Relaxed point defects in Ag2SnSe2S (Cmc21)

Each is one defect in a periodic cell, named by the atoms that it adds and removes. Nearby atoms may have rearranged, and its site needn't be the most stable one. Unless it was free, the lattice is the bulk crystal's, which may come from another functional.

One S vacancy (Ag16S7Se16Sn8, charge -2), loosely relaxed in r2SCAN:
47
Lattice="0 -7.352 6.8564 0 -7.352 -6.8564 12.6643 0 0" pbc="T T T"
Sn 12.615 -4.735 -3.735
Ag 4.27 -4.909 -3.419
Ag 8.401 -4.929 -3.422
Sn 6.325 -8.532 -3.349
Ag 1.923 -8.284 -3.313
Ag 10.729 -8.32 -3.244
S 0.023 -9.784 -2.575
Se 4.213 -9.659 -2.649
Se 8.426 -9.678 -2.645
S 6.33 -6.199 -2.483
Se 10.636 -5.871 -2.468
Se 1.997 -5.833 -2.54
Ag 10.31 -13.863 -0.31
Ag 2.331 -13.755 -0.3
Ag 4.296 -9.657 0.003
Ag 8.425 -9.704 0.013
Ag 1.708 -6.452 -0.018
Ag 4.344 -2.502 -0.024
Ag 8.304 -2.486 -0.045
Sn 6.332 -13.454 0.081
Sn 0.047 -10.628 0.056
Ag 10.945 -6.461 0.068
Sn 6.337 -6.112 0.062
Sn 12.662 -2.422 0.053
Se 4.151 -5.07 0.679
Se 8.505 -5.048 0.7
Se 4.247 -12.258 0.775
Se 8.438 -12.289 0.767
Se 1.931 -8.904 0.775
Se 10.787 -8.946 0.796
Se 2.093 -1.305 0.902
S 6.357 -8.443 0.969
S 0.019 -4.748 0.955
Se 10.562 -1.357 0.963
S 6.324 -1.1 0.961
Ag 1.834 -8.524 3.347
Ag 4.44 -4.771 3.274
Ag 8.186 -4.793 3.296
Ag 10.809 -8.463 3.361
Sn 6.334 -8.546 3.512
Sn 0.015 -4.689 3.452
Se 2.113 -5.959 4.038
Se 10.554 -5.909 4.066
Se 4.213 -9.669 4.191
Se 8.458 -9.68 4.173
S 6.314 -6.199 4.401
S 12.646 -9.824 4.489

One S vacancy (Ag16S7Se16Sn8, charge -1, atomic moments summing to 0.7 μB), relaxed in r2SCAN:
47
Lattice="0 -7.352 6.8564 0 -7.352 -6.8564 12.6643 0 0" pbc="T T T"
Sn 12.64 -4.753 -3.753
Ag 4.304 -4.915 -3.411
Ag 8.38 -4.943 -3.439
Sn 6.33 -8.539 -3.349
Ag 1.888 -8.429 -3.312
Ag 10.757 -8.425 -3.28
Se 4.219 -9.676 -2.649
Se 8.436 -9.683 -2.644
Se 2 -5.93 -2.643
Se 10.658 -5.936 -2.578
S 6.338 -6.208 -2.481
S 0.001 -9.851 -2.403
Ag 10.234 -13.966 -0.331
Ag 2.47 -13.903 -0.327
Ag 1.816 -6.176 -0.053
Ag 4.405 -2.465 -0.055
Ag 8.253 -2.462 -0.075
Ag 4.304 -9.73 -0.007
Ag 8.367 -9.748 0.008
Ag 10.816 -6.186 0.021
Sn 6.338 -13.439 0.078
Sn 6.332 -6.132 0.054
Sn 0.003 -2.443 0.052
Sn -0.001 -10.279 0.245
Se 1.987 -8.679 0.718
Se 4.2 -5.003 0.704
Se 8.446 -4.988 0.736
Se 4.231 -12.28 0.782
Se 8.465 -12.304 0.759
Se 10.673 -8.693 0.757
Se 2.115 -1.385 0.917
Se 10.546 -1.423 0.95
S 6.333 -8.456 0.961
S 0.008 -4.739 1.022
S 6.332 -1.075 0.965
Ag 1.868 -8.549 3.323
Ag 4.469 -4.79 3.309
Ag 8.172 -4.8 3.347
Ag 10.796 -8.532 3.365
Sn 6.335 -8.575 3.497
Sn 0.007 -4.755 3.539
Se 2.135 -5.987 4.05
Se 10.533 -5.962 4.069
Se 4.21 -9.699 4.177
Se 8.455 -9.722 4.157
S 6.32 -6.236 4.406
S 0.005 -9.873 4.462

One Se vacancy (Ag16S8Se15Sn8, charge -2), relaxed in r2SCAN:
47
Lattice="0 -7.352 6.8564 0 -7.352 -6.8564 12.6643 0 0" pbc="T T T"
Ag 4.923 -4.532 -3.74
Ag 1.871 -9.136 -3.589
Ag 8.065 -4.794 -3.505
Sn 6.364 -8.604 -3.373
Ag 10.726 -8.322 -3.168
Se 10.526 -5.768 -3.05
Sn 0.438 -5.162 -2.899
Se 8.45 -9.797 -2.714
Se 4.242 -9.651 -2.535
S 6.264 -6.27 -2.415
S 12.545 -9.847 -2.313
Ag 10.425 -6.455 -0.547
Ag 1.443 -13.527 -0.159
S 0.116 -5.022 -0.165
Sn 0.056 -2.598 -0.19
Ag 8.384 -9.818 -0.058
Ag 4.341 -2.278 -0.125
Sn 6.295 -13.507 0.047
Ag 8.482 -2.437 -0.028
Ag 4.469 -10.091 0.107
Sn 12.645 -9.817 0.133
Sn 6.385 -6.114 0.116
Ag 10.985 -13.654 0.375
Ag 2.176 -6.169 0.571
Se 2.207 -8.727 0.659
Se 2.043 -1.303 0.748
Se 4.069 -12.605 0.78
Se 8.387 -12.359 0.753
Se 8.514 -5.009 0.791
Se 4.352 -4.809 0.79
Se 10.566 -8.598 0.917
S 6.406 -1.141 0.941
S 6.328 -8.461 0.977
Se 10.732 -1.534 0.963
S 0.055 -11.979 1.168
Sn 12.292 -4.7 3.123
Ag 1.759 -8.259 3.206
Sn 6.303 -8.512 3.514
Ag 10.804 -8.346 3.538
Ag 8.453 -5.116 3.465
Ag 4.084 -4.837 3.463
Se 4.134 -9.617 4.114
S 0.095 -9.884 4.224
Se 8.408 -9.662 4.199
Se 1.815 -5.863 4.154
S 6.215 -6.181 4.362
Se 10.589 -6.015 4.62

One Ag vacancy (Ag15S8Se16Sn8, charge -1), relaxed in r2SCAN:
47
Lattice="0 -7.352 6.8564 0 -7.352 -6.8564 12.6643 0 0" pbc="T T T"
Ag 1.909 -8.567 -3.571
Ag 4.399 -4.87 -3.608
Ag 10.773 -8.541 -3.485
Ag 8.242 -4.875 -3.478
Sn 6.315 -8.584 -3.37
Sn 0.012 -4.872 -3.413
Se 8.445 -9.704 -2.676
Se 2.105 -6.049 -2.694
Se 10.566 -6.024 -2.67
Se 4.218 -9.732 -2.648
S 6.303 -6.247 -2.474
S 0.009 -9.925 -2.443
Ag 1.919 -6.161 -0.074
Ag 8.273 -2.47 -0.055
Ag 10.838 -13.495 -0.042
Ag 4.418 -9.964 0.002
Ag 8.245 -9.837 -0.044
Ag 10.772 -6.14 -0.05
Ag 4.298 -2.428 0.002
Sn 6.328 -13.461 0.08
Sn 0.008 -9.832 0.094
Sn 6.314 -6.125 0.059
Sn 0.076 -2.44 0.091
Se 4.122 -12.492 0.662
Se 8.476 -12.356 0.747
Se 8.436 -4.99 0.744
Se 10.585 -1.325 0.748
Se 2.085 -1.112 0.675
Se 2.124 -8.662 0.761
Se 10.559 -8.649 0.766
Se 4.217 -4.971 0.779
S 0.091 -12.145 0.949
S 6.309 -8.46 0.965
S 0.02 -4.781 0.988
S 6.345 -1.107 0.961
Ag 10.795 -8.547 3.393
Ag 1.95 -8.416 3.391
Ag 4.28 -4.948 3.425
Ag 8.262 -4.868 3.379
Sn 6.327 -8.573 3.501
Sn 0.064 -4.923 3.533
Se 4.227 -9.737 4.194
Se 8.455 -9.71 4.169
Se 10.569 -6.028 4.189
S 0.047 -9.924 4.403
S 6.337 -6.247 4.388
Se 2.076 -6.031 4.459

One Sn vacancy (Ag16S8Se16Sn7, charge -4), loosely relaxed in r2SCAN:
47
Lattice="0 -7.352 6.8564 0 -7.352 -6.8564 12.6643 0 0" pbc="T T T"
Sn 6.311 -8.584 -3.413
Ag 8.424 -5.262 -3.422
Ag 10.142 -7.75 -3.286
Ag 4.079 -5.238 -3.335
Ag 2.092 -8.119 -3.15
Se 1.636 -5.632 -2.848
Se 4.216 -9.772 -2.722
Se 8.445 -9.705 -2.693
Se 10.854 -5.411 -2.637
S 0.076 -9.817 -2.477
S 6.266 -6.265 -2.509
S 0.045 -2.506 -2.236
Ag 10.55 -6.751 -0.572
Ag 1.998 -6.669 -0.613
Ag 1.804 -13.498 -0.084
Ag 10.878 -13.531 -0.085
Ag 4.294 -9.883 -0.054
Ag 8.483 -2.494 -0.091
Ag 4.273 -2.435 -0.073
Sn 6.313 -13.44 0.047
Sn 0.021 -10.028 0.031
Ag 8.316 -9.826 -0.006
Sn 6.298 -6.155 0.057
Sn 0.054 -2.332 0.123
Se 4.134 -5.054 0.619
Se 8.454 -12.377 0.749
Se 8.465 -5.081 0.676
Se 4.202 -12.385 0.849
Se 10.626 -8.78 0.917
Se 2.048 -8.725 0.896
S 6.286 -8.49 0.907
S 6.364 -1.134 0.903
S 0.003 -12.169 1.009
S 0.125 -4.679 0.984
Se 2.152 -1.196 0.967
Se 10.586 -1.243 0.995
Ag 4.414 -4.946 3.228
Ag 8.29 -4.884 3.288
Sn 0.071 -4.746 3.424
Sn 6.413 -8.637 3.514
Ag 1.944 -8.627 3.599
Ag 10.817 -8.568 3.632
Se 4.307 -9.853 4.139
Se 8.488 -9.945 4.104
Se 10.618 -5.953 4.135
Se 2.133 -6.024 4.159
S 6.356 -6.212 4.383

One Sn vacancy (Ag16S8Se16Sn7, charge -2), relaxed in r2SCAN:
47
Lattice="0 -7.352 6.8564 0 -7.352 -6.8564 12.6643 0 0" pbc="T T T"
Ag 3.788 -5.019 -3.527
Ag 8.841 -4.951 -3.508
Sn 6.342 -8.574 -3.389
Ag 2.061 -8.288 -3.293
Ag 10.657 -8.433 -3.201
Se 4.226 -9.73 -2.67
Se 11.397 -6.02 -2.705
Se 8.418 -9.781 -2.646
S 6.331 -6.228 -2.57
Se 1.261 -5.968 -2.594
S 0.051 -9.905 -2.467
S 12.607 -2.71 -2.283
Ag 10.801 -6.159 -0.196
Ag 1.656 -13.473 -0.125
Ag 11.033 -13.499 -0.061
Ag 1.807 -6.159 -0.062
Ag 4.241 -2.444 -0.118
Ag 8.447 -2.398 -0.14
Ag 4.273 -9.874 0.012
Sn 6.334 -6.178 -0.035
Sn 12.649 -2.286 0.049
Sn 6.333 -13.534 0.07
Sn 0.012 -9.915 0.073
Ag 8.416 -9.9 0.054
Se 4.201 -5.027 0.635
Se 8.459 -4.999 0.613
Se 8.51 -12.462 0.722
Se 4.17 -12.435 0.714
Se 2.068 -8.631 0.83
Se 10.621 -8.612 0.816
S 6.342 -8.501 0.917
Se 2.112 -1.205 0.876
S 6.331 -1.18 0.928
Se 10.547 -1.213 0.938
S 12.624 -4.635 1.019
S 0.026 -12.052 1.075
Ag 8.258 -4.936 3.247
Ag 4.36 -4.899 3.279
Ag 1.583 -8.602 3.447
Ag 11.054 -8.503 3.444
Sn 6.316 -8.722 3.471
Sn 12.656 -4.838 3.487
Se 4.12 -9.78 4.109
Se 8.537 -9.733 4.094
Se 2.094 -6.062 4.13
Se 10.542 -6.003 4.197
S 6.311 -6.358 4.369

One Sn vacancy (Ag16S8Se16Sn7, charge -3, atomic moments summing to 0.7 μB), relaxed in r2SCAN:
47
Lattice="0 -7.352 6.8564 0 -7.352 -6.8564 12.6643 0 0" pbc="T T T"
Ag 8.544 -5.219 -3.501
Sn 6.312 -8.588 -3.427
Ag 4.085 -5.212 -3.432
Ag 10.231 -7.849 -3.255
Ag 2.197 -8.03 -3.193
Se 4.223 -9.764 -2.697
Se 8.425 -9.745 -2.722
Se 1.663 -5.576 -2.709
S 6.317 -6.254 -2.555
Se 10.927 -5.511 -2.587
S 0.06 -9.805 -2.455
S 0.024 -2.538 -2.199
Ag 2.109 -6.746 -0.574
Ag 10.432 -6.786 -0.518
Ag 1.78 -13.468 -0.102
Ag 10.904 -13.522 -0.101
Ag 4.207 -2.466 -0.061
Ag 8.484 -2.46 -0.09
Sn 6.331 -13.497 0.019
Ag 4.293 -9.849 -0.026
Ag 8.339 -9.821 -0.044
Sn 6.311 -6.154 0.013
Sn 0.008 -10.021 0.053
Sn 0.038 -2.309 0.155
Se 4.127 -5.088 0.604
Se 8.484 -5.082 0.625
Se 8.458 -12.393 0.692
Se 4.223 -12.394 0.755
S 6.315 -8.486 0.919
S 6.344 -1.169 0.892
S 0.001 -12.165 1.037
Se 2.046 -8.771 0.95
Se 10.608 -8.82 0.97
S 0.087 -4.639 1.002
Se 2.141 -1.169 0.994
Se 10.57 -1.222 1.011
Ag 4.394 -4.923 3.218
Ag 8.295 -4.931 3.254
Sn 0.049 -4.728 3.431
Sn 6.343 -8.668 3.496
Ag 1.821 -8.548 3.634
Ag 10.863 -8.54 3.664
Se 8.468 -9.853 4.103
Se 4.219 -9.843 4.137
Se 10.606 -5.938 4.148
Se 2.124 -5.972 4.162
S 6.337 -6.28 4.333

One Sn vacancy (Ag16S8Se16Sn7, charge -1, atomic moments summing to 2.2 μB), loosely relaxed in r2SCAN:
47
Lattice="0 -7.352 6.8564 0 -7.352 -6.8564 12.6643 0 0" pbc="T T T"
Ag 2.015 -8.413 -3.451
Sn 6.332 -8.546 -3.392
Ag 10.673 -8.449 -3.444
Ag 4.161 -5.033 -3.391
Ag 8.488 -4.992 -3.4
Se 1.888 -5.977 -2.66
Se 10.736 -5.999 -2.665
Se 4.231 -9.712 -2.64
Se 8.432 -9.708 -2.63
S 0.008 -9.868 -2.491
S 6.329 -6.206 -2.51
S 12.646 -2.886 -2.388
Ag 1.748 -13.439 -0.093
Ag 10.946 -13.419 -0.056
Ag 1.816 -6.196 -0.141
Ag 10.806 -6.223 -0.149
Ag 8.33 -2.456 -0.131
Ag 4.344 -2.447 -0.147
Ag 8.351 -9.856 0.037
Ag 4.308 -9.848 0.019
Sn 6.332 -6.127 0.047
Sn 12.662 -2.396 -0.047
Sn 6.331 -13.458 0.071
Sn 0.007 -9.954 0.073
Se 4.197 -4.978 0.702
Se 8.464 -4.985 0.72
Se 4.192 -12.378 0.78
Se 8.475 -12.383 0.768
Se 2.053 -8.622 0.809
Se 10.616 -8.646 0.826
Se 2.099 -1.241 0.775
Se 10.568 -1.231 0.785
S 6.33 -8.458 0.939
S 6.334 -1.122 0.932
S 12.64 -4.718 0.986
S 0.03 -12.09 1.1
Ag 4.381 -4.88 3.338
Ag 8.271 -4.873 3.365
Ag 1.614 -8.633 3.462
Sn 6.324 -8.627 3.488
Ag 11.036 -8.602 3.476
Sn 12.656 -4.845 3.477
Se 4.16 -9.748 4.085
Se 8.49 -9.733 4.1
Se 2.088 -6.079 4.135
Se 10.563 -6.061 4.173
S 6.321 -6.274 4.381

One interstitial S atom (Ag16S9Se16Sn8, charge -2), loosely relaxed in r2SCAN:
49
Lattice="0 -7.352 6.8564 0 -7.352 -6.8564 12.6643 0 0" pbc="T T T"
Sn 12.51 -4.706 -3.555
Ag 4.36 -5.046 -3.453
Sn 6.267 -8.607 -3.39
Ag 8.389 -4.758 -3.418
Ag 1.768 -8.428 -3.22
Ag 10.723 -8.608 -3.123
Se 8.288 -9.857 -2.691
Se 1.953 -5.899 -2.674
Se 4.137 -9.662 -2.607
Se 10.574 -6.015 -2.604
S 6.402 -6.27 -2.493
S 0.063 -10.091 -2.385
S 0.022 -2.545 -2.049
Ag 2.227 -13.793 -0.233
Se 10.406 -8.452 -0.215
Ag 8.433 -2.304 -0.171
Ag 1.832 -6.333 -0.091
Ag 10.847 -13.736 0.015
Ag 8.155 -9.885 0.021
Ag 4.241 -9.803 0.023
Sn 6.32 -6.163 0.037
Ag 4.475 -2.528 -0.036
Sn 6.407 -13.45 0.07
Ag 10.742 -5.867 0.083
Sn 12.425 -10.08 0.241
Sn 0.161 -2.43 0.317
S 0.309 -12.523 0.697
Se 4.172 -5.068 0.692
Se 8.34 -4.851 0.725
Se 8.549 -12.372 0.76
Se 4.283 -12.35 0.777
Se 1.89 -8.789 0.834
S 6.385 -1.1 0.935
S 6.243 -8.468 0.989
S 0.1 -4.812 1.084
Se 2.302 -1.37 1.056
Se 10.631 -1.428 1.07
S 11.109 -10.342 2.265
Ag 10.394 -7.896 2.374
Ag 4.355 -4.753 3.312
Ag 8.212 -5.007 3.351
Ag 1.779 -8.769 3.467
Sn 6.219 -8.584 3.543
Sn 0.049 -4.992 3.564
Se 2.197 -6.194 4.032
Se 8.44 -9.53 4.079
Se 4.168 -9.835 4.208
Se 10.548 -6.12 4.208
S 6.22 -6.236 4.397

One interstitial S atom (Ag16S9Se16Sn8, charge -1, atomic moments summing to 0.8 μB), relaxed in r2SCAN:
49
Lattice="0 -7.352 6.8564 0 -7.352 -6.8564 12.6643 0 0" pbc="T T T"
Ag 8.257 -4.694 -3.455
Sn 12.522 -4.675 -3.54
Sn 6.271 -8.597 -3.393
Ag 4.351 -5.029 -3.448
Ag 1.79 -8.42 -3.23
Ag 10.667 -8.537 -3.017
Se 8.297 -9.894 -2.733
Se 1.952 -5.886 -2.661
Se 4.149 -9.656 -2.588
Se 10.499 -5.935 -2.639
S 6.391 -6.272 -2.485
S 0.062 -10.097 -2.42
S 12.573 -2.523 -2.081
Se 10.444 -8.447 -0.261
Ag 2.253 -13.835 -0.234
Ag 8.092 -9.914 -0.057
Ag 1.826 -6.327 -0.102
Ag 8.481 -2.277 -0.099
Ag 4.255 -9.8 0.049
Ag 4.472 -2.545 -0.043
Ag 10.874 -13.722 0.054
Sn 6.39 -13.464 0.069
Sn 6.312 -6.16 0.051
Ag 10.736 -5.893 0.053
Sn 12.518 -10.11 0.177
Sn 0.144 -2.446 0.304
Se 4.16 -5.077 0.703
Se 8.351 -4.86 0.715
S 0.36 -12.517 0.753
Se 4.278 -12.352 0.78
Se 8.544 -12.382 0.751
Se 1.907 -8.774 0.853
S 6.375 -1.107 0.938
S 6.275 -8.468 1.001
Se 2.285 -1.415 1.046
S 0.082 -4.819 1.071
Se 10.667 -1.394 1.166
S 11.046 -10.341 2.133
Ag 10.519 -7.89 2.363
Ag 8.238 -5.076 3.329
Ag 4.359 -4.749 3.318
Ag 1.748 -8.793 3.483
Sn 6.228 -8.582 3.553
Sn 0.064 -5.02 3.557
Se 2.207 -6.215 4.042
Se 8.453 -9.516 4.147
Se 4.165 -9.819 4.205
Se 10.572 -6.146 4.241
S 6.22 -6.236 4.397

One interstitial Se atom (Ag16S8Se17Sn8, charge -2), loosely relaxed in r2SCAN:
49
Lattice="0 -7.352 6.8564 0 -7.352 -6.8564 12.6643 0 0" pbc="T T T"
Se 11.364 -5.252 -4.482
Sn 1.177 -4.448 -4.063
Ag 1.976 -8.326 -3.584
Sn 6.252 -8.664 -3.349
Ag 10.375 -8.454 -3.338
Ag 8.19 -4.951 -3.335
Ag 4.301 -4.959 -3.208
S 12.609 -9.628 -2.762
Se 4.119 -9.763 -2.664
Se 8.286 -9.896 -2.595
S 6.281 -6.358 -2.43
Se 10.432 -6.049 -2.425
Se 2.092 -6.111 -2.308
S 12.583 -2.75 -2.263
S 12.64 -12.056 -0.332
Sn 0.002 -9.637 -0.276
Ag 10.496 -13.806 -0.221
Ag 2.105 -13.47 -0.211
Ag 8.184 -2.468 -0.151
Ag 4.384 -2.456 -0.069
Ag 4.299 -9.813 -0.042
Sn 6.251 -13.425 0.134
Ag 8.288 -9.87 0.063
Sn 6.321 -6.168 0.083
Sn 12.641 -2.412 0.131
Ag 10.947 -6.042 0.184
Ag 1.823 -6.039 0.286
Se 10.581 -8.613 0.696
Se 8.435 -4.992 0.683
Se 2.128 -1.214 0.701
Se 8.4 -12.381 0.832
Se 2.045 -8.612 0.77
Se 4.271 -4.947 0.802
Se 4.161 -12.281 0.939
Se 10.436 -1.448 0.877
S 6.29 -8.483 0.978
S 6.3 -1.092 0.994
S 0.027 -4.617 1.243
Ag 10.954 -8.698 3.316
Ag 8.18 -4.992 3.292
Ag 1.613 -8.671 3.399
Ag 4.434 -4.901 3.429
Sn 6.3 -8.61 3.514
Sn 12.619 -4.791 3.887
Se 10.473 -6.159 4.006
Se 2.124 -6.131 3.957
Se 8.453 -9.722 4.093
Se 4.149 -9.693 4.163
S 6.298 -6.301 4.45

One interstitial Se atom (Ag16S8Se17Sn8, charge -1, atomic moments summing to 0.7 μB), loosely relaxed in r2SCAN:
49
Lattice="0 -7.352 6.8564 0 -7.352 -6.8564 12.6643 0 0" pbc="T T T"
Se 11.169 -4.928 -4.364
Sn 1.188 -4.371 -4.022
Ag 10.399 -8.578 -3.477
Ag 1.983 -8.335 -3.541
Sn 6.252 -8.674 -3.354
Ag 8.102 -4.963 -3.342
Ag 4.207 -5.064 -3.23
S 12.598 -9.656 -2.765
Se 4.125 -9.771 -2.656
Se 8.299 -9.913 -2.626
Se 10.394 -6.155 -2.524
S 6.23 -6.368 -2.416
Se 1.955 -6.112 -2.285
S 12.599 -2.667 -2.264
Ag 2.251 -13.651 -0.368
S 0.182 -12.107 -0.31
Sn 0.006 -9.666 -0.275
Ag 4.408 -2.469 -0.098
Ag 8.261 -2.427 -0.105
Ag 10.728 -13.416 0.045
Ag 8.219 -9.872 0.013
Ag 4.333 -9.836 -0.037
Sn 6.205 -13.472 0.114
Sn 6.31 -6.159 0.094
Ag 10.838 -6.079 0.127
Sn 12.649 -2.411 0.141
Ag 1.806 -6.015 0.34
Se 2.053 -8.603 0.732
Se 10.567 -8.649 0.687
Se 8.428 -4.965 0.695
Se 8.315 -12.367 0.838
Se 4.258 -4.942 0.804
Se 2.148 -1.281 0.75
Se 10.5 -1.237 0.755
Se 4.13 -12.304 0.923
S 6.288 -8.477 0.983
S 6.309 -1.12 0.99
S 12.572 -4.627 1.237
Ag 10.877 -8.684 3.309
Ag 8.282 -5.06 3.312
Ag 1.694 -8.689 3.371
Ag 4.498 -4.886 3.424
Sn 6.294 -8.635 3.516
Se 2.133 -6.118 3.861
Sn 12.628 -4.808 3.868
Se 4.161 -9.766 4.15
Se 8.436 -9.759 4.125
Se 10.506 -6.185 4.221
S 6.318 -6.323 4.431

One interstitial Ag atom (Ag17S8Se16Sn8, charge +1), relaxed in r2SCAN:
49
Lattice="0 -7.352 6.8564 0 -7.352 -6.8564 12.6643 0 0" pbc="T T T"
S 6.341 -8.398 -5.867
Ag 10.144 -6.395 -5.083
Ag 8.133 -4.778 -3.652
Ag 4.466 -4.816 -3.475
Ag 1.939 -8.53 -3.439
Sn 6.336 -8.511 -3.341
Sn 0.134 -4.805 -3.317
Ag 10.79 -8.386 -3.149
Se 8.466 -9.664 -2.694
Se 4.244 -9.682 -2.643
Se 2.196 -6.026 -2.643
S 6.373 -6.191 -2.464
Se 10.616 -5.809 -2.5
S 0.048 -9.888 -2.396
Ag 8.093 -2.46 -0.15
Ag 8.267 -9.61 -0.088
Ag 1.812 -13.416 0.013
Ag 4.44 -9.823 -0.036
Ag 1.967 -6.174 -0.039
Ag 4.438 -2.437 -0.033
Sn 6.264 -13.449 0.068
Sn 0.05 -9.813 0.134
Sn 6.33 -6.081 0.065
Sn 0.131 -2.455 0.116
Ag 10.788 -6.149 0.183
Se 8.4 -12.218 0.557
Se 8.445 -4.928 0.72
Se 4.17 -12.306 0.783
Se 2.156 -8.653 0.794
Se 10.595 -8.669 0.808
Se 4.224 -4.938 0.766
Se 2.17 -1.212 0.803
S 12.561 -12.129 1.039
S 6.318 -8.401 0.968
S 0.12 -4.769 0.995
Se 10.542 -1.622 0.953
Ag 7.985 -4.736 3.286
Ag 1.961 -8.479 3.398
Ag 10.807 -8.475 3.423
Ag 4.421 -4.826 3.37
Sn 6.335 -8.536 3.488
Sn 0.074 -4.844 3.523
Se 10.481 -5.844 3.933
Se 8.472 -9.683 4.133
Se 4.238 -9.683 4.211
Se 2.148 -6 4.267
S 0.067 -9.839 4.449
S 6.303 -6.23 4.404
Ag 10.632 -7.205 6.006

One interstitial Sn atom (Ag16S8Se16Sn9, charge +2), loosely relaxed in r2SCAN:
49
Lattice="0 -7.352 6.8564 0 -7.352 -6.8564 12.6643 0 0" pbc="T T T"
Ag 7.332 -4.642 -3.799
Ag 1.999 -8.649 -3.506
Ag 10.724 -8.493 -3.489
Ag 4.441 -4.827 -3.496
Sn 6.33 -8.686 -3.349
Sn 0.275 -5.001 -3.298
Se 10.636 -5.925 -2.776
Se 4.241 -9.851 -2.663
Se 8.5 -9.733 -2.678
Se 2.313 -6.186 -2.6
S 12.663 -9.864 -2.508
S 6.221 -6.387 -2.418
S 0.124 -2.663 -2.408
Ag 10.806 -5.896 -0.197
Ag 1.863 -13.474 -0.074
Ag 10.951 -13.503 -0.054
Ag 4.483 -9.851 -0.066
Ag 8.384 -9.801 -0.05
Ag 4.412 -2.459 -0.094
Sn 6.207 -13.593 0.042
Sn 0.132 -9.74 -0.013
Ag 1.981 -6.101 0.011
Sn 6.355 -6.133 0.074
Sn 0.049 -2.406 0.118
Ag 8.338 -2.582 0.183
Se 8.405 -12.406 0.637
Se 2.211 -8.615 0.748
Se 10.675 -8.456 0.657
Se 10.574 -1.272 0.743
Se 2.161 -1.246 0.749
Se 4.18 -12.343 0.766
Se 8.498 -5.088 0.816
Se 4.277 -4.951 0.773
S 6.39 -8.491 0.941
S 0.059 -12.033 1.018
S 0.063 -4.736 0.984
S 6.353 -1.174 0.972
Sn 9.99 -10.872 2.455
Ag 11.462 -8.292 3.182
Ag 1.848 -8.483 3.338
Sn 6.226 -8.568 3.434
Ag 4.486 -4.98 3.367
Ag 8.303 -4.885 3.435
Sn 0.043 -4.851 3.503
Se 4.128 -9.7 4.163
Se 10.618 -6.054 4.209
Se 2.141 -6.019 4.184
Se 8.251 -9.839 4.328
S 6.388 -6.294 4.388

S in place of one Ag atom (Ag15S9Se16Sn8, charge +1), loosely relaxed in r2SCAN:
48
Lattice="0 -7.352 6.8564 0 -7.352 -6.8564 12.6643 0 0" pbc="T T T"
S 6.395 -8.346 -5.817
Ag 2.004 -8.374 -3.66
Ag 4.529 -4.823 -3.646
Ag 8.229 -4.948 -3.433
Sn 12.591 -4.863 -3.419
Sn 6.322 -8.556 -3.312
Ag 10.847 -8.613 -3.347
Se 2.115 -5.92 -2.806
Se 4.156 -9.698 -2.727
Se 8.436 -9.686 -2.606
Se 10.552 -6.08 -2.617
S 0.167 -9.942 -2.45
S 6.27 -6.233 -2.405
S 1.386 -14.09 -0.339
Ag 1.984 -6.21 -0.219
Ag 10.748 -13.634 -0.072
Ag 4.47 -9.842 -0.09
Ag 8.211 -2.396 -0.07
Ag 8.258 -9.809 0.027
Ag 10.818 -5.917 -0.018
Ag 4.815 -2.611 -0.034
Sn 12.52 -2.588 0.021
Sn 6.398 -13.359 0.137
Sn 12.642 -9.666 0.104
Sn 6.318 -6.104 0.12
Se 2.114 -1.332 0.427
Se 4.206 -12.342 0.649
Se 10.531 -8.462 0.676
Se 8.552 -12.3 0.809
Se 2.16 -8.637 0.762
Se 8.416 -4.901 0.768
Se 4.173 -4.983 0.864
Se 10.54 -1.361 0.888
S 12.364 -11.926 1.005
S 6.316 -8.431 0.997
S 0.19 -4.825 1.074
Ag 10.664 -8.518 3.281
Ag 1.944 -8.792 3.351
Ag 8.183 -4.795 3.376
Sn 6.359 -8.57 3.523
Ag 4.535 -4.886 3.474
Sn 12.617 -4.926 3.605
Se 8.458 -9.761 4.181
Se 10.482 -6.038 4.195
Se 4.274 -9.754 4.267
S 12.554 -9.894 4.372
Se 2.114 -6.27 4.39
S 6.399 -6.266 4.456

Se in place of one Ag atom (Ag15S8Se17Sn8, charge +1), loosely relaxed in r2SCAN:
48
Lattice="0 -7.352 6.8564 0 -7.352 -6.8564 12.6643 0 0" pbc="T T T"
S 6.383 -8.344 -5.816
Ag 1.986 -8.398 -3.648
Ag 4.545 -4.807 -3.637
Ag 8.236 -4.935 -3.466
Sn 12.609 -4.864 -3.407
Ag 10.823 -8.603 -3.341
Sn 6.328 -8.549 -3.311
Se 2.131 -5.933 -2.811
Se 4.168 -9.685 -2.705
Se 8.435 -9.688 -2.599
Se 10.555 -6.066 -2.631
S 0.147 -9.93 -2.458
S 6.29 -6.224 -2.413
Se 1.316 -14.034 -0.246
Ag 1.993 -6.22 -0.221
Ag 10.778 -13.733 -0.112
Ag 4.496 -9.833 -0.076
Ag 8.168 -2.402 -0.087
Ag 8.283 -9.826 0.039
Ag 10.767 -5.933 -0.031
Ag 4.795 -2.601 -0.038
Sn 12.525 -2.612 0.027
Sn 6.417 -13.358 0.132
Sn 12.66 -9.655 0.089
Sn 6.323 -6.108 0.112
Se 2.118 -1.423 0.516
Se 4.236 -12.332 0.656
Se 10.546 -8.473 0.684
Se 8.589 -12.33 0.78
Se 2.173 -8.646 0.77
Se 8.407 -4.893 0.774
Se 4.179 -4.986 0.854
Se 10.519 -1.423 0.897
S 12.295 -11.91 1.012
S 6.343 -8.432 0.997
S 0.16 -4.863 1.044
Ag 10.689 -8.532 3.29
Ag 1.95 -8.714 3.368
Ag 8.172 -4.793 3.382
Sn 6.361 -8.563 3.524
Ag 4.54 -4.861 3.459
Sn 12.603 -4.907 3.569
Se 8.463 -9.755 4.174
Se 10.48 -6.036 4.169
Se 4.267 -9.737 4.261
S 12.586 -9.894 4.381
Se 2.111 -6.174 4.359
S 6.387 -6.261 4.452
